Relaxed surfaces of In2SeS (P3m1)

Miller indices refer to the conventional cell with roughly a = 4.1 Å, c = 9.5 Å. A slab's termination, or an adsorbate's site, needn't be the most stable one. Unless it was free, the lattice is the bulk crystal's, which may come from another functional.

A (0001) slab (4 In, 2 S and 2 Se atoms), relaxed in r2SCAN+rVV10 with the first 4 atoms held:
8
Lattice="4.0577 0 0 -2.0289 3.5141 0 0 0 28.7462" pbc="T T F"
In 0 2.343 11.127
Se 0 0 12.392
In 0 0 16.354
S 0 2.343 17.892
In 0 0 7.203
S 0 2.343 8.73
In 0 2.343 20.289
Se 0 0 21.508

A (0001) slab (6 In, 3 S and 3 Se atoms), relaxed in r2SCAN+rVV10 with the first 4 atoms held:
12
Lattice="4.0577 0 0 -2.0289 3.5141 0 0 0 37.9303" pbc="T T F"
In 0 0 16.354
S 0 2.343 17.892
In 0 2.343 20.312
Se 0 0 21.576
In 0 0 7.132
S 0 2.343 8.66
In 0 2.343 11.059
Se 0 0 12.28
In 0 0 25.616
S 0 2.343 27.144
In 0 2.343 29.542
Se 0 0 30.762
